Relaxed structures from a DFT study of CF3COOH adsorbed on bare Cu2O(111)

They can include metastable forms and reference structures, such as a clean host or a free molecule. Learned potentials proposed many of the starting structures, and made any amorphous part.

A slab (C2Cu64F3HO34), relaxed in r2SCAN+rVV10 with the first 48 atoms held:
104
Lattice="11.9648 0 0 -5.9824 10.3618 0 0 0 30" pbc="T T F"
O 3.5 1.739 5
O 9.482 1.739 5
O 0.509 6.92 5
O 6.491 6.92 5
Cu -1.04 2.603 5.627
Cu 4.942 2.603 5.627
Cu -4.031 7.784 5.627
Cu 1.951 7.784 5.627
Cu 3.378 0.077 5.687
Cu 9.361 0.077 5.687
Cu 2.124 2.662 5.716
Cu 8.107 2.662 5.716
Cu 0.387 5.258 5.687
Cu 6.369 5.258 5.687
Cu -0.867 7.843 5.716
Cu 5.116 7.843 5.716
O 0.505 3.472 6.111
O 6.487 3.472 6.111
O -2.486 8.653 6.111
O 3.496 8.653 6.111
Cu -2.011 4.684 6.224
Cu 3.971 4.684 6.224
Cu -5.002 9.865 6.224
Cu 0.98 9.865 6.224
O -0.15 0.395 7.472
O 5.833 0.395 7.472
O -3.141 5.576 7.472
O 2.841 5.576 7.472
Cu 0.05 3.676 7.914
Cu 6.032 3.676 7.914
Cu -2.941 8.857 7.914
Cu 3.041 8.857 7.914
Cu 1.334 1.229 8.211
Cu 4.325 1.218 8.158
Cu 7.316 1.229 8.211
Cu 10.307 1.218 8.158
Cu -1.658 6.41 8.211
Cu 1.334 6.399 8.158
Cu 4.325 6.41 8.211
Cu 7.316 6.399 8.158
Cu 2.772 3.872 8.253
Cu 8.754 3.872 8.253
Cu -0.219 9.053 8.253
Cu 5.763 9.053 8.253
O 2.842 2.11 8.836
O 8.824 2.11 8.836
O -0.149 7.291 8.836
O 5.833 7.291 8.836
O -0.227 3.762 9.745
O 5.771 3.872 9.739
O 2.698 9.035 9.726
O -3.227 8.912 9.759
Cu 1.288 4.698 10.284
Cu 1.237 10.004 10.325
Cu -0.25 2.033 10.414
Cu 4.291 4.763 10.396
Cu 2.756 7.325 10.434
Cu -4.738 9.807 10.354
Cu -1.745 9.832 10.375
Cu 4.215 9.83 10.434
Cu 5.748 2.164 10.461
Cu -1.71 4.593 10.473
Cu 7.274 4.672 10.485
Cu -3.179 7.198 10.457
Cu 2.9 1.881 10.671
Cu 8.73 2.036 10.667
Cu -0.092 6.982 10.652
Cu 5.759 7.26 10.659
O 5.673 0.417 11.047
O 2.765 5.586 11.031
O 11.717 0.303 11.064
O -3.166 5.492 11.179
Cu 2.55 4.315 12.418
Cu -0.019 9.561 12.447
O 3.023 1.493 12.501
O 8.636 1.954 12.501
O 0.031 6.534 12.459
O 5.726 7.302 12.495
Cu 8.505 0.138 12.825
Cu 10.336 2.576 12.847
Cu 7.12 2.959 12.784
Cu 5.716 5.482 12.8
Cu 4.15 8.193 12.806
Cu -5.472 10.258 12.754
Cu 4.335 2.731 12.872
Cu 0.083 4.736 12.897
Cu -1.441 7.552 12.879
Cu 1.359 7.716 12.926
Cu -4.576 7.942 12.887
Cu 1.436 2.271 13.022
Cu 8.718 5.407 13.014
Cu -2.99 10.114 13.042
O 5.657 3.801 13.423
O 2.62 8.836 13.512
O -0.058 3.072 13.585
O -2.924 8.372 13.642
H -2.988 7.952 14.658
O 8.752 5.243 14.848
C -3.148 6.05 15.808
O -3.055 7.295 15.808
F 8.703 4.084 17.168
C 8.776 5.411 17.218
F -2.087 5.749 17.9
F 7.711 5.869 17.889

A slab (C2Cu64F3HO34), relaxed in r2SCAN+rVV10 with the first 48 atoms held:
104
Lattice="11.9648 0 0 -5.9824 10.3618 0 0 0 30" pbc="T T F"
O 3.5 1.739 5
O 9.482 1.739 5
O 0.509 6.92 5
O 6.491 6.92 5
Cu -1.04 2.603 5.627
Cu 4.942 2.603 5.627
Cu -4.031 7.784 5.627
Cu 1.951 7.784 5.627
Cu 3.378 0.077 5.687
Cu 9.361 0.077 5.687
Cu 2.124 2.662 5.716
Cu 8.107 2.662 5.716
Cu 0.387 5.258 5.687
Cu 6.369 5.258 5.687
Cu -0.867 7.843 5.716
Cu 5.116 7.843 5.716
O 0.505 3.472 6.111
O 6.487 3.472 6.111
O -2.486 8.653 6.111
O 3.496 8.653 6.111
Cu -2.011 4.684 6.224
Cu 3.971 4.684 6.224
Cu -5.002 9.865 6.224
Cu 0.98 9.865 6.224
O -0.15 0.395 7.472
O 5.833 0.395 7.472
O -3.141 5.576 7.472
O 2.841 5.576 7.472
Cu 0.05 3.676 7.914
Cu 6.032 3.676 7.914
Cu -2.941 8.857 7.914
Cu 3.041 8.857 7.914
Cu 1.334 1.229 8.211
Cu 4.325 1.218 8.158
Cu 7.316 1.229 8.211
Cu 10.307 1.218 8.158
Cu -1.658 6.41 8.211
Cu 1.334 6.399 8.158
Cu 4.325 6.41 8.211
Cu 7.316 6.399 8.158
Cu 2.772 3.872 8.253
Cu 8.754 3.872 8.253
Cu -0.219 9.053 8.253
Cu 5.763 9.053 8.253
O 2.842 2.11 8.836
O 8.824 2.11 8.836
O -0.149 7.291 8.836
O 5.833 7.291 8.836
O -0.272 3.87 9.738
O 2.724 8.954 9.742
O -3.306 9.084 9.725
O 5.805 3.692 9.753
Cu 1.312 4.676 10.306
Cu 7.245 4.727 10.306
Cu 4.233 9.92 10.256
Cu 4.33 4.559 10.446
Cu -1.754 4.781 10.377
Cu 2.808 7.218 10.386
Cu -3.286 7.372 10.422
Cu -4.771 9.976 10.411
Cu 5.781 1.982 10.478
Cu -0.289 2.166 10.465
Cu 1.23 9.767 10.471
Cu -1.786 9.855 10.457
Cu 8.766 1.817 10.661
Cu 2.726 2.195 10.659
Cu 5.754 7.041 10.664
Cu -0.313 7.214 10.662
O 2.852 5.484 11.026
O -3.257 5.645 11.041
O 11.672 0.431 11.089
O 5.726 0.257 11.174
Cu 8.511 4.382 12.44
O 8.81 1.394 12.478
O 2.598 2.285 12.492
O 5.745 6.726 12.499
O -0.537 7.158 12.494
Cu 5.238 9.59 12.472
Cu 1.854 5.433 12.636
Cu -2.045 8.212 12.616
Cu 2.57 0.45 12.665
Cu 4.336 2.792 12.844
Cu 10.129 2.618 12.899
Cu 0.997 3.105 12.886
Cu 5.986 4.935 12.891
Cu -0.556 5.368 12.94
Cu 7.052 7.949 12.878
Cu 5.361 0.109 12.979
Cu 7.335 2.372 12.98
Cu 4.176 7.544 13.021
Cu 1.137 7.764 12.965
Cu 2.818 9.98 12.965
O -3.541 9.079 13.371
O 5.915 3.274 13.576
O -0.565 3.688 13.578
O 2.694 8.323 13.667
H -3.215 9.2 14.359
O -0.635 10.346 14.813
O -2.564 9.457 15.616
C -1.436 9.96 15.71
C -0.912 10.216 17.146
F 0.415 10.087 17.218
F 4.753 1.112 17.501
F -1.464 9.382 18.025

A slab (C2Cu64F3HO34), relaxed in r2SCAN+rVV10 with the first 48 atoms held:
104
Lattice="11.9648 0 0 -5.9824 10.3618 0 0 0 30" pbc="T T F"
O 3.5 1.739 5
O 9.482 1.739 5
O 0.509 6.92 5
O 6.491 6.92 5
Cu -1.04 2.603 5.627
Cu 4.942 2.603 5.627
Cu -4.031 7.784 5.627
Cu 1.951 7.784 5.627
Cu 3.378 0.077 5.687
Cu 9.361 0.077 5.687
Cu 2.124 2.662 5.716
Cu 8.107 2.662 5.716
Cu 0.387 5.258 5.687
Cu 6.369 5.258 5.687
Cu -0.867 7.843 5.716
Cu 5.116 7.843 5.716
O 0.505 3.472 6.111
O 6.487 3.472 6.111
O -2.486 8.653 6.111
O 3.496 8.653 6.111
Cu -2.011 4.684 6.224
Cu 3.971 4.684 6.224
Cu -5.002 9.865 6.224
Cu 0.98 9.865 6.224
O -0.15 0.395 7.472
O 5.833 0.395 7.472
O -3.141 5.576 7.472
O 2.841 5.576 7.472
Cu 0.05 3.676 7.914
Cu 6.032 3.676 7.914
Cu -2.941 8.857 7.914
Cu 3.041 8.857 7.914
Cu 1.334 1.229 8.211
Cu 4.325 1.218 8.158
Cu 7.316 1.229 8.211
Cu 10.307 1.218 8.158
Cu -1.658 6.41 8.211
Cu 1.334 6.399 8.158
Cu 4.325 6.41 8.211
Cu 7.316 6.399 8.158
Cu 2.772 3.872 8.253
Cu 8.754 3.872 8.253
Cu -0.219 9.053 8.253
Cu 5.763 9.053 8.253
O 2.842 2.11 8.836
O 8.824 2.11 8.836
O -0.149 7.291 8.836
O 5.833 7.291 8.836
O -0.226 3.763 9.748
O 5.803 3.902 9.745
O 2.671 8.877 9.732
O -3.209 9.053 9.745
Cu -1.711 4.748 10.272
Cu -4.779 9.862 10.328
Cu 1.257 9.922 10.316
Cu -0.28 2.025 10.393
Cu 5.813 2.185 10.433
Cu 7.288 4.784 10.41
Cu 4.167 9.722 10.426
Cu -1.709 9.95 10.371
Cu 1.282 4.573 10.463
Cu 4.292 4.685 10.473
Cu 2.728 7.173 10.469
Cu -3.165 7.344 10.466
Cu 8.78 1.854 10.665
Cu 2.89 2.035 10.667
Cu -0.211 6.99 10.66
Cu 5.841 7.368 10.663
O 11.616 0.291 11.033
O 5.769 0.458 11.05
O -3.176 5.609 11.092
O 2.756 5.449 11.169
Cu -0.015 9.54 12.434
O 8.717 1.521 12.498
O 3.029 1.966 12.506
Cu 9.223 4.383 12.463
O -0.319 6.558 12.473
O 5.886 7.45 12.499
Cu 4.542 3.017 12.619
Cu 0.63 0.233 12.658
Cu 5.908 5.614 12.67
Cu 4.15 7.956 12.848
Cu 3.049 0.174 12.939
Cu 7.411 2.746 12.872
Cu -1.639 7.782 12.887
Cu -4.475 8.271 12.888
Cu 2.501 10.094 12.897
Cu 10.284 2.342 13.027
Cu 1.353 2.566 12.971
Cu -0.319 4.783 12.963
Cu 3.108 5.263 12.974
Cu 1.156 7.533 12.989
O 6.044 3.881 13.371
O 2.575 8.434 13.589
O -2.909 8.852 13.569
O -0.204 3.128 13.672
H 5.714 3.991 14.356
O 3.088 5.061 14.8
O 5.03 4.209 15.613
C 3.873 4.642 15.697
C 3.22 4.647 17.102
F 2.338 3.633 17.172
F 2.558 5.787 17.326
F 4.118 4.485 18.069

A slab (C2Cu64F3HO34), relaxed in r2SCAN+rVV10 with the first 48 atoms held:
104
Lattice="11.9648 0 0 -5.9824 10.3618 0 0 0 30" pbc="T T F"
O 3.5 1.739 5
O 9.482 1.739 5
O 0.509 6.92 5
O 6.491 6.92 5
Cu -1.04 2.603 5.627
Cu 4.942 2.603 5.627
Cu -4.031 7.784 5.627
Cu 1.951 7.784 5.627
Cu 3.378 0.077 5.687
Cu 9.361 0.077 5.687
Cu 2.124 2.662 5.716
Cu 8.107 2.662 5.716
Cu 0.387 5.258 5.687
Cu 6.369 5.258 5.687
Cu -0.867 7.843 5.716
Cu 5.116 7.843 5.716
O 0.505 3.472 6.111
O 6.487 3.472 6.111
O -2.486 8.653 6.111
O 3.496 8.653 6.111
Cu -2.011 4.684 6.224
Cu 3.971 4.684 6.224
Cu -5.002 9.865 6.224
Cu 0.98 9.865 6.224
O -0.15 0.395 7.472
O 5.833 0.395 7.472
O -3.141 5.576 7.472
O 2.841 5.576 7.472
Cu 0.05 3.676 7.914
Cu 6.032 3.676 7.914
Cu -2.941 8.857 7.914
Cu 3.041 8.857 7.914
Cu 1.334 1.229 8.211
Cu 4.325 1.218 8.158
Cu 7.316 1.229 8.211
Cu 10.307 1.218 8.158
Cu -1.658 6.41 8.211
Cu 1.334 6.399 8.158
Cu 4.325 6.41 8.211
Cu 7.316 6.399 8.158
Cu 2.772 3.872 8.253
Cu 8.754 3.872 8.253
Cu -0.219 9.053 8.253
Cu 5.763 9.053 8.253
O 2.842 2.11 8.836
O 8.824 2.11 8.836
O -0.149 7.291 8.836
O 5.833 7.291 8.836
O 5.699 3.792 9.74
O -3.274 8.942 9.738
O 2.847 9.17 9.733
O -0.138 3.866 9.754
Cu -1.721 4.668 10.292
Cu 4.247 4.799 10.317
Cu 1.243 9.893 10.312
Cu 5.696 2.054 10.383
Cu 7.212 4.609 10.43
Cu 1.332 4.806 10.388
Cu -3.28 7.206 10.388
Cu -1.773 9.793 10.422
Cu -0.093 2.171 10.507
Cu 2.873 7.466 10.451
Cu -4.697 9.883 10.473
Cu 4.351 9.99 10.453
Cu 2.871 1.988 10.667
Cu 9.005 2.251 10.667
Cu 5.786 7.161 10.659
Cu 0.01 7.43 10.672
O 5.697 0.324 11.043
O 8.722 5.471 11.036
O 2.792 5.733 11.055
O -0.148 0.457 11.21
Cu 6.868 0.73 12.475
O 2.958 1.861 12.509
O 9.262 2.519 12.493
Cu -2.055 5.823 12.467
O 5.779 7.037 12.493
O 0.244 7.645 12.509
Cu 3.315 4.817 12.627
Cu 2.901 0.019 12.686
Cu -4.552 7.899 12.699
Cu 4.461 8.289 12.82
Cu 7.539 3.033 12.901
Cu 1.611 3.06 12.897
Cu -1.164 3.458 12.893
Cu 5.771 5.235 12.883
Cu -1.482 8.145 12.915
Cu 1.732 8.68 12.884
Cu 0.217 0.036 12.986
Cu 9.219 0.738 12.968
Cu 4.514 2.748 12.954
Cu 0.287 5.856 12.969
O -3.104 8.718 13.458
O 5.974 3.585 13.594
O 0.356 4.163 13.572
O 3.244 9.407 13.555
O 0.832 0.008 14.795
C -4.612 9.469 15.417
O 6.836 8.262 15.509
F 3.418 0.275 15.702
H 7.467 7.654 15.926
C -3.371 9.761 16.276
F -2.694 8.626 16.528
F -3.774 10.262 17.455

A slab (C2Cu64F3HO34), relaxed in r2SCAN+rVV10 with the first 48 atoms held:
104
Lattice="11.9648 0 0 -5.9824 10.3618 0 0 0 30" pbc="T T F"
O 3.5 1.739 5
O 9.482 1.739 5
O 0.509 6.92 5
O 6.491 6.92 5
Cu -1.04 2.603 5.627
Cu 4.942 2.603 5.627
Cu -4.031 7.784 5.627
Cu 1.951 7.784 5.627
Cu 3.378 0.077 5.687
Cu 9.361 0.077 5.687
Cu 2.124 2.662 5.716
Cu 8.107 2.662 5.716
Cu 0.387 5.258 5.687
Cu 6.369 5.258 5.687
Cu -0.867 7.843 5.716
Cu 5.116 7.843 5.716
O 0.505 3.472 6.111
O 6.487 3.472 6.111
O -2.486 8.653 6.111
O 3.496 8.653 6.111
Cu -2.011 4.684 6.224
Cu 3.971 4.684 6.224
Cu -5.002 9.865 6.224
Cu 0.98 9.865 6.224
O -0.15 0.395 7.472
O 5.833 0.395 7.472
O -3.141 5.576 7.472
O 2.841 5.576 7.472
Cu 0.05 3.676 7.914
Cu 6.032 3.676 7.914
Cu -2.941 8.857 7.914
Cu 3.041 8.857 7.914
Cu 1.334 1.229 8.211
Cu 4.325 1.218 8.158
Cu 7.316 1.229 8.211
Cu 10.307 1.218 8.158
Cu -1.658 6.41 8.211
Cu 1.334 6.399 8.158
Cu 4.325 6.41 8.211
Cu 7.316 6.399 8.158
Cu 2.772 3.872 8.253
Cu 8.754 3.872 8.253
Cu -0.219 9.053 8.253
Cu 5.763 9.053 8.253
O 2.842 2.11 8.836
O 8.824 2.11 8.836
O -0.149 7.291 8.836
O 5.833 7.291 8.836
O 5.722 3.806 9.745
O -3.28 8.974 9.736
O 2.861 9.17 9.736
O -0.148 3.833 9.756
Cu -1.716 4.673 10.281
Cu 4.239 4.781 10.309
Cu 1.256 9.888 10.32
Cu 5.712 2.064 10.378
Cu 7.234 4.63 10.434
Cu 1.323 4.773 10.39
Cu -3.26 7.243 10.392
Cu 2.867 7.457 10.443
Cu -1.769 9.813 10.406
Cu -0.09 2.149 10.54
Cu -4.708 9.893 10.5
Cu 4.357 9.982 10.493
Cu 2.903 2.11 10.667
Cu 9.028 2.254 10.664
Cu 5.737 7.143 10.656
Cu 0.002 7.431 10.672
O 5.704 0.327 11.035
O 8.742 5.512 11.032
O 2.777 5.718 11.038
O -0.154 0.45 11.284
Cu 2.931 0.182 12.5
Cu 6.873 0.802 12.455
O 3.049 2.042 12.5
O 9.335 2.524 12.48
Cu -2.03 5.79 12.47
O 5.727 7.014 12.488
O 0.225 7.656 12.507
Cu 7.378 7.904 12.52
Cu 3.404 4.939 12.656
Cu 4.41 8.266 12.813
Cu 1.672 3.183 12.934
Cu -1.117 3.473 12.939
Cu 5.833 5.246 12.949
Cu 1.704 8.702 12.886
Cu 9.225 0.746 12.955
Cu 4.622 2.857 12.985
Cu 7.638 3.056 12.951
Cu 0.283 5.887 13.019
Cu -1.474 8.158 12.956
Cu -5.569 10.329 12.988
O -3.142 8.841 13.417
O 3.221 9.418 13.541
O 0.372 4.209 13.64
O 6.099 3.617 13.674
O -4.755 9.986 14.627
C -3.774 9.118 14.742
F 3.842 0.453 15.167
O -4.153 7.855 15.217
H 6.94 7.982 15.612
C -2.634 9.654 15.646
F -1.604 8.787 15.715
F -3.076 9.87 16.881

A slab (C2Cu64F3HO34), relaxed in r2SCAN+rVV10 with the first 48 atoms held:
104
Lattice="11.9648 0 0 -5.9824 10.3618 0 0 0 30" pbc="T T F"
O 3.5 1.739 5
O 9.482 1.739 5
O 0.509 6.92 5
O 6.491 6.92 5
Cu -1.04 2.603 5.627
Cu 4.942 2.603 5.627
Cu -4.031 7.784 5.627
Cu 1.951 7.784 5.627
Cu 3.378 0.077 5.687
Cu 9.361 0.077 5.687
Cu 2.124 2.662 5.716
Cu 8.107 2.662 5.716
Cu 0.387 5.258 5.687
Cu 6.369 5.258 5.687
Cu -0.867 7.843 5.716
Cu 5.116 7.843 5.716
O 0.505 3.472 6.111
O 6.487 3.472 6.111
O -2.486 8.653 6.111
O 3.496 8.653 6.111
Cu -2.011 4.684 6.224
Cu 3.971 4.684 6.224
Cu -5.002 9.865 6.224
Cu 0.98 9.865 6.224
O -0.15 0.395 7.472
O 5.833 0.395 7.472
O -3.141 5.576 7.472
O 2.841 5.576 7.472
Cu 0.05 3.676 7.914
Cu 6.032 3.676 7.914
Cu -2.941 8.857 7.914
Cu 3.041 8.857 7.914
Cu 1.334 1.229 8.211
Cu 4.325 1.218 8.158
Cu 7.316 1.229 8.211
Cu 10.307 1.218 8.158
Cu -1.658 6.41 8.211
Cu 1.334 6.399 8.158
Cu 4.325 6.41 8.211
Cu 7.316 6.399 8.158
Cu 2.772 3.872 8.253
Cu 8.754 3.872 8.253
Cu -0.219 9.053 8.253
Cu 5.763 9.053 8.253
O 2.842 2.11 8.836
O 8.824 2.11 8.836
O -0.149 7.291 8.836
O 5.833 7.291 8.836
O 5.664 3.692 9.732
O -0.217 3.874 9.745
O -3.217 8.944 9.748
O 2.812 9.085 9.745
Cu -1.788 4.682 10.327
Cu 4.25 4.739 10.315
Cu -4.702 9.929 10.272
Cu 7.158 4.539 10.427
Cu 1.284 4.771 10.37
Cu -3.271 7.206 10.393
Cu 2.822 7.369 10.433
Cu 4.297 9.967 10.409
Cu 5.718 1.987 10.471
Cu -0.173 2.166 10.465
Cu -1.71 9.751 10.467
Cu 1.3 9.867 10.474
Cu 2.782 1.81 10.66
Cu 8.836 2.19 10.663
Cu 5.789 7.035 10.665
Cu -0.099 7.22 10.667
O 8.625 5.472 11.033
O 2.781 5.641 11.047
O -0.184 0.431 11.09
O 5.747 0.264 11.175
Cu 2.979 4.364 12.435
O 2.674 1.383 12.474
O 8.884 2.274 12.499
O 5.728 6.707 12.498
O 0.039 7.154 12.505
Cu 6.232 9.571 12.466
Cu 1.551 8.204 12.625
Cu 8.907 0.438 12.667
Cu -2.358 5.418 12.656
Cu 7.147 2.781 12.845
Cu 1.355 2.607 12.888
Cu -1.479 3.096 12.889
Cu 5.495 4.918 12.894
Cu 0.06 5.362 12.939
Cu 4.422 7.932 12.872
Cu 6.118 0.103 12.979
Cu 4.15 2.357 12.987
Cu 7.294 7.529 13.026
Cu -1.638 7.752 12.967
Cu -3.31 9.969 12.964
O 3.055 9.066 13.37
O 5.57 3.258 13.585
O 0.087 3.679 13.571
O -3.193 8.314 13.672
H 2.732 9.187 14.359
O 0.148 10.329 14.812
O 2.078 9.442 15.617
C 0.947 9.939 15.709
C 0.41 10.181 17.143
F -0.91 9.99 17.212
F 6.649 1.093 17.491
F 0.998 9.381 18.03

A slab (C2Cu64F3HO34), relaxed in r2SCAN+rVV10 with the first 48 atoms held:
104
Lattice="11.9648 0 0 -5.9824 10.3618 0 0 0 30" pbc="T T F"
O 3.5 1.739 5
O 9.482 1.739 5
O 0.509 6.92 5
O 6.491 6.92 5
Cu -1.04 2.603 5.627
Cu 4.942 2.603 5.627
Cu -4.031 7.784 5.627
Cu 1.951 7.784 5.627
Cu 3.378 0.077 5.687
Cu 9.361 0.077 5.687
Cu 2.124 2.662 5.716
Cu 8.107 2.662 5.716
Cu 0.387 5.258 5.687
Cu 6.369 5.258 5.687
Cu -0.867 7.843 5.716
Cu 5.116 7.843 5.716
O 0.505 3.472 6.111
O 6.487 3.472 6.111
O -2.486 8.653 6.111
O 3.496 8.653 6.111
Cu -2.011 4.684 6.224
Cu 3.971 4.684 6.224
Cu -5.002 9.865 6.224
Cu 0.98 9.865 6.224
O -0.15 0.395 7.472
O 5.833 0.395 7.472
O -3.141 5.576 7.472
O 2.841 5.576 7.472
Cu 0.05 3.676 7.914
Cu 6.032 3.676 7.914
Cu -2.941 8.857 7.914
Cu 3.041 8.857 7.914
Cu 1.334 1.229 8.211
Cu 4.325 1.218 8.158
Cu 7.316 1.229 8.211
Cu 10.307 1.218 8.158
Cu -1.658 6.41 8.211
Cu 1.334 6.399 8.158
Cu 4.325 6.41 8.211
Cu 7.316 6.399 8.158
Cu 2.772 3.872 8.253
Cu 8.754 3.872 8.253
Cu -0.219 9.053 8.253
Cu 5.763 9.053 8.253
O 2.842 2.11 8.836
O 8.824 2.11 8.836
O -0.149 7.291 8.836
O 5.833 7.291 8.836
O 5.677 3.723 9.734
O -0.123 4.02 9.746
O -3.333 8.935 9.732
O 2.861 9.086 9.752
Cu 1.276 9.858 10.318
Cu -4.751 9.978 10.324
Cu 5.659 1.986 10.383
Cu 7.169 4.571 10.425
Cu -1.7 4.74 10.394
Cu -3.327 7.198 10.372
Cu -1.818 9.753 10.412
Cu 4.322 10.031 10.403
Cu -0.111 2.32 10.469
Cu 4.289 4.7 10.466
Cu 1.39 4.829 10.471
Cu 2.892 7.397 10.511
Cu 2.861 1.884 10.653
Cu 8.96 2.247 10.67
Cu 5.79 7.124 10.668
Cu -0.034 7.479 10.654
O 5.688 0.234 10.997
O 8.669 5.459 11.016
O -0.194 0.589 11.072
O 2.89 5.676 11.187
Cu 6.735 0.698 12.505
O 2.814 1.696 12.48
O 9.161 2.451 12.508
Cu 1.416 2.959 12.474
O 5.759 6.955 12.51
O 0.081 7.751 12.477
Cu -2.438 5.932 12.618
Cu 6.186 9.892 12.594
Cu 4.404 2.576 12.829
Cu 5.723 5.144 12.836
Cu 0.02 5.933 12.814
Cu 9.135 0.652 12.949
Cu 7.441 2.961 12.912
Cu 4.441 8.193 12.88
Cu 1.65 8.653 12.859
Cu -3.303 10.28 12.913
Cu -1.376 3.51 12.954
Cu 2.773 5.165 12.957
Cu 7.317 7.803 13.008
Cu -1.633 8.171 12.965
O 5.825 3.466 13.485
O 0.281 4.169 13.499
O 3.192 9.313 13.532
O -3.209 8.641 13.679
O 2.252 4.566 14.643
C 0.962 4.407 14.813
F 1.131 2.045 15.139
O 0.286 5.518 15.348
C 0.625 3.17 15.682
F -0.704 2.993 15.797
H 0.972 6.066 15.751
F 1.134 3.305 16.905

A slab (C2Cu64F3HO34), relaxed in r2SCAN+rVV10 with the first 48 atoms held:
104
Lattice="11.9648 0 0 -5.9824 10.3618 0 0 0 30" pbc="T T F"
O 3.5 1.739 5
O 9.482 1.739 5
O 0.509 6.92 5
O 6.491 6.92 5
Cu -1.04 2.603 5.627
Cu 4.942 2.603 5.627
Cu -4.031 7.784 5.627
Cu 1.951 7.784 5.627
Cu 3.378 0.077 5.687
Cu 9.361 0.077 5.687
Cu 2.124 2.662 5.716
Cu 8.107 2.662 5.716
Cu 0.387 5.258 5.687
Cu 6.369 5.258 5.687
Cu -0.867 7.843 5.716
Cu 5.116 7.843 5.716
O 0.505 3.472 6.111
O 6.487 3.472 6.111
O -2.486 8.653 6.111
O 3.496 8.653 6.111
Cu -2.011 4.684 6.224
Cu 3.971 4.684 6.224
Cu -5.002 9.865 6.224
Cu 0.98 9.865 6.224
O -0.15 0.395 7.472
O 5.833 0.395 7.472
O -3.141 5.576 7.472
O 2.841 5.576 7.472
Cu 0.05 3.676 7.914
Cu 6.032 3.676 7.914
Cu -2.941 8.857 7.914
Cu 3.041 8.857 7.914
Cu 1.334 1.229 8.211
Cu 4.325 1.218 8.158
Cu 7.316 1.229 8.211
Cu 10.307 1.218 8.158
Cu -1.658 6.41 8.211
Cu 1.334 6.399 8.158
Cu 4.325 6.41 8.211
Cu 7.316 6.399 8.158
Cu 2.772 3.872 8.253
Cu 8.754 3.872 8.253
Cu -0.219 9.053 8.253
Cu 5.763 9.053 8.253
O 2.842 2.11 8.836
O 8.824 2.11 8.836
O -0.149 7.291 8.836
O 5.833 7.291 8.836
O 5.664 3.692 9.732
O -0.217 3.874 9.745
O -3.217 8.944 9.748
O 2.812 9.085 9.745
Cu -1.788 4.683 10.326
Cu 4.251 4.739 10.315
Cu -4.702 9.929 10.273
Cu 7.158 4.539 10.428
Cu 1.284 4.771 10.37
Cu -3.271 7.207 10.393
Cu 2.822 7.369 10.433
Cu 4.297 9.967 10.408
Cu 5.718 1.987 10.471
Cu -0.172 2.166 10.465
Cu -1.71 9.751 10.467
Cu 1.3 9.866 10.474
Cu 2.783 1.811 10.66
Cu 8.837 2.191 10.662
Cu 5.788 7.036 10.665
Cu -0.099 7.219 10.667
O 8.625 5.473 11.033
O 2.781 5.641 11.047
O -0.184 0.431 11.09
O 5.747 0.264 11.175
Cu 2.978 4.366 12.437
O 2.676 1.383 12.474
O 8.886 2.275 12.499
O 5.726 6.709 12.498
O 0.039 7.153 12.505
Cu 6.231 9.573 12.467
Cu 1.551 8.203 12.627
Cu 8.909 0.438 12.666
Cu -2.357 5.417 12.656
Cu 7.149 2.783 12.844
Cu 1.356 2.607 12.889
Cu -1.477 3.095 12.891
Cu 5.495 4.919 12.894
Cu 0.061 5.361 12.94
Cu 4.42 7.934 12.872
Cu 6.118 0.105 12.979
Cu 4.151 2.359 12.986
Cu 7.293 7.53 13.025
Cu -1.638 7.752 12.965
Cu -3.309 9.969 12.963
O 3.053 9.068 13.37
O 5.572 3.259 13.584
O 0.088 3.678 13.572
O -3.193 8.314 13.67
H 2.729 9.194 14.361
O 0.148 10.335 14.814
O 2.084 9.457 15.613
C 0.951 9.951 15.708
F 5.118 0.056 17.205
C 0.444 10.169 17.157
F 7.073 0.856 17.692
F 0.696 9.095 17.911
